Relaxed structures: Fm-3m NaF(100) on Pnma Sr3GeO(010)

5 cells of NaF(100) on 1 of Sr3GeO(010), with [031] along [100]; the film is strained by −0.8% and −1.0% in the plane and +0.5% along its normal. The learned potential PET-MAD placed the film on the substrate, for up to three pairs of terminations. DFT then relaxed up to 6 Å on each side of the interface, with the rest of the substrate held and the rest of the film rigid, and the same atoms of each slab alone.

The interface (40 F, 10 Ge, 40 Na, 10 O and 30 Sr atoms), relaxed in r2SCAN+rVV10:
130
Lattice="7.1166 0 0 0 7.1282 0 0 0 57.6" pbc="T T F"
O 3.639 3.915 7.155
Sr 5.51 5 7.353
Sr 2.041 5.384 7.396
Sr 3.467 2.792 9.182
Sr 7.018 0.613 9.458
Ge 0.242 3.669 9.509
Ge 3.856 6.902 9.469
Sr 5.536 5.107 11.605
Sr 2.006 5.509 11.59
O 0.027 0.052 11.926
O 3.579 3.509 11.998
Sr 5.129 1.579 12.284
Sr 1.606 1.997 12.288
Ge 3.441 0.027 14.482
Ge 6.999 3.537 14.482
Sr 3.603 3.969 14.482
Sr 0.045 6.723 14.482
Sr 5.167 1.61 16.705
Sr 1.608 1.954 16.705
O 0 0 16.999
O 3.558 3.564 16.999
Sr 5.508 5.174 17.294
Sr 1.95 5.518 17.294
Sr 7.072 0.405 19.517
Sr 3.513 3.159 19.517
Ge 0.117 3.591 19.517
Ge 3.675 7.101 19.517
Sr 5.508 5.174 21.739
Sr 1.95 5.518 21.739
O 0 0 22.034
O 3.558 3.564 22.034
Sr 5.167 1.61 22.328
Sr 1.608 1.954 22.328
Ge 3.441 0.027 24.551
Ge 6.999 3.537 24.551
Sr 3.603 3.969 24.551
Sr 0.045 6.723 24.551
Sr 5.298 1.749 26.725
Sr 1.725 1.793 26.733
O 3.524 3.522 27.03
O 7.079 0.006 27.102
Sr 1.738 5.305 27.381
Sr 5.289 5.336 27.361
Ge 7.029 3.575 29.472
Ge 3.426 6.969 29.526
Sr 0.043 0.497 29.641
Sr 3.604 2.904 29.582
Sr 5.206 5.312 31.448
Sr 1.745 5.037 31.627
O 3.609 3.636 31.836
F 7.077 6.737 32.184
Na 2.312 1.761 32.567
Na 5.569 2.493 32.691
F 1.054 3.421 33.729
F 5.309 4.963 33.982
F 2.359 5.974 33.962
F 4.026 1.8 34.145
Na 3.297 3.889 34.119
Na 0.273 5.46 34.21
Na 4.273 6.858 34.242
Na 0.971 3.171 36.188
Na 3.831 1.821 36.394
F 3.109 3.968 36.363
Na 5.274 4.609 36.387
F 0.256 5.411 36.386
Na 2.392 6.102 36.404
F 4.58 6.782 36.411
F 1.693 1.074 36.459
F 5.978 2.513 36.484
Na 6.691 0.443 36.558
Na 1.702 1.102 38.721
F 3.838 1.8 38.713
Na 5.973 2.526 38.73
F 0.987 3.229 38.694
Na 3.108 3.933 38.685
F 5.244 4.658 38.703
Na 0.274 5.345 38.707
F 2.403 6.076 38.704
Na 4.533 6.787 38.723
F 6.675 0.363 38.761
Na 6.676 0.373 41.014
F 1.694 1.086 41.014
Na 3.829 1.799 41.014
F 5.964 2.512 41.014
Na 0.983 3.225 41.014
F 3.118 3.938 41.014
Na 5.253 4.65 41.014
F 0.271 5.363 41.014
Na 2.406 6.076 41.014
F 4.541 6.789 41.014
F 6.676 0.373 43.299
Na 1.694 1.086 43.299
F 3.829 1.799 43.299
Na 5.964 2.512 43.299
F 0.983 3.225 43.299
Na 3.118 3.938 43.299
F 5.253 4.65 43.299
Na 0.271 5.363 43.299
F 2.406 6.076 43.299
Na 4.541 6.789 43.299
Na 6.676 0.373 45.585
F 1.694 1.086 45.585
Na 3.829 1.799 45.585
F 5.964 2.512 45.585
Na 0.983 3.225 45.585
F 3.118 3.938 45.585
Na 5.253 4.65 45.585
F 0.271 5.363 45.585
Na 2.406 6.076 45.585
F 4.541 6.789 45.585
F 6.683 0.369 47.879
Na 1.7 1.083 47.886
F 3.836 1.795 47.879
Na 5.971 2.508 47.886
F 0.99 3.22 47.879
Na 3.124 3.934 47.886
F 5.26 4.646 47.879
Na 0.277 5.359 47.886
F 2.413 6.072 47.879
Na 4.547 6.785 47.886
Na 6.677 0.375 50.167
F 1.696 1.086 50.204
Na 3.83 1.8 50.167
F 5.966 2.512 50.204
Na 0.984 3.226 50.167
F 3.119 3.938 50.204
Na 5.253 4.651 50.167
F 0.272 5.363 50.204
Na 2.407 6.077 50.167
F 4.542 6.789 50.204

The strained slab of Fm-3m NaF(100) alone (40 F and 40 Na atoms), relaxed in r2SCAN+rVV10:
80
Lattice="7.1166 0 0 0 7.1282 0 0 0 30.24" pbc="T T F"
Na 1.953 0.485 7.1
F 4.088 1.199 7.083
Na 6.222 1.911 7.099
F 1.241 2.624 7.082
Na 3.376 3.337 7.096
F 5.511 4.05 7.082
Na 0.53 4.763 7.096
F 2.665 5.476 7.081
Na 4.8 6.189 7.1
F 6.934 6.901 7.084
F 1.953 0.486 9.391
Na 4.088 1.2 9.387
F 6.223 1.913 9.392
Na 1.242 2.625 9.387
F 3.377 3.338 9.391
Na 5.511 4.052 9.387
F 0.53 4.764 9.391
Na 2.664 5.476 9.387
F 4.799 6.19 9.391
Na 6.933 6.903 9.389
Na 1.954 0.486 11.688
F 4.09 1.2 11.688
Na 6.225 1.912 11.689
F 1.243 2.625 11.688
Na 3.378 3.338 11.689
F 5.513 4.051 11.688
Na 0.532 4.763 11.687
F 2.667 5.476 11.688
Na 4.802 6.189 11.688
F 6.936 6.902 11.688
F 1.956 0.487 13.985
Na 4.091 1.2 13.985
F 6.226 1.913 13.985
Na 1.244 2.626 13.985
F 3.379 3.339 13.985
Na 5.514 4.051 13.985
F 0.533 4.764 13.985
Na 2.668 5.477 13.985
F 4.803 6.19 13.985
Na 6.937 6.903 13.985
Na 1.956 0.487 16.27
F 4.091 1.2 16.27
Na 6.226 1.913 16.27
F 1.244 2.626 16.27
Na 3.379 3.339 16.27
F 5.514 4.051 16.27
Na 0.533 4.764 16.27
F 2.668 5.477 16.27
Na 4.803 6.19 16.27
F 6.937 6.903 16.27
F 1.956 0.487 18.556
Na 4.091 1.2 18.556
F 6.226 1.913 18.556
Na 1.244 2.626 18.556
F 3.379 3.339 18.556
Na 5.514 4.051 18.556
F 0.533 4.764 18.556
Na 2.668 5.477 18.556
F 4.803 6.19 18.556
Na 6.937 6.903 18.556
Na 1.962 0.484 20.857
F 4.098 1.196 20.85
Na 6.232 1.909 20.857
F 1.251 2.621 20.85
Na 3.385 3.335 20.857
F 5.521 4.047 20.85
Na 0.539 4.761 20.857
F 2.674 5.473 20.85
Na 4.809 6.186 20.857
F 6.944 6.898 20.85
Na 4.092 1.201 23.138
Na 1.245 2.627 23.138
Na 5.515 4.053 23.138
Na 2.668 5.478 23.138
Na 6.938 6.904 23.138
F 1.957 0.487 23.175
F 6.227 1.913 23.175
F 3.38 3.339 23.175
F 0.534 4.764 23.175
F 4.804 6.19 23.175
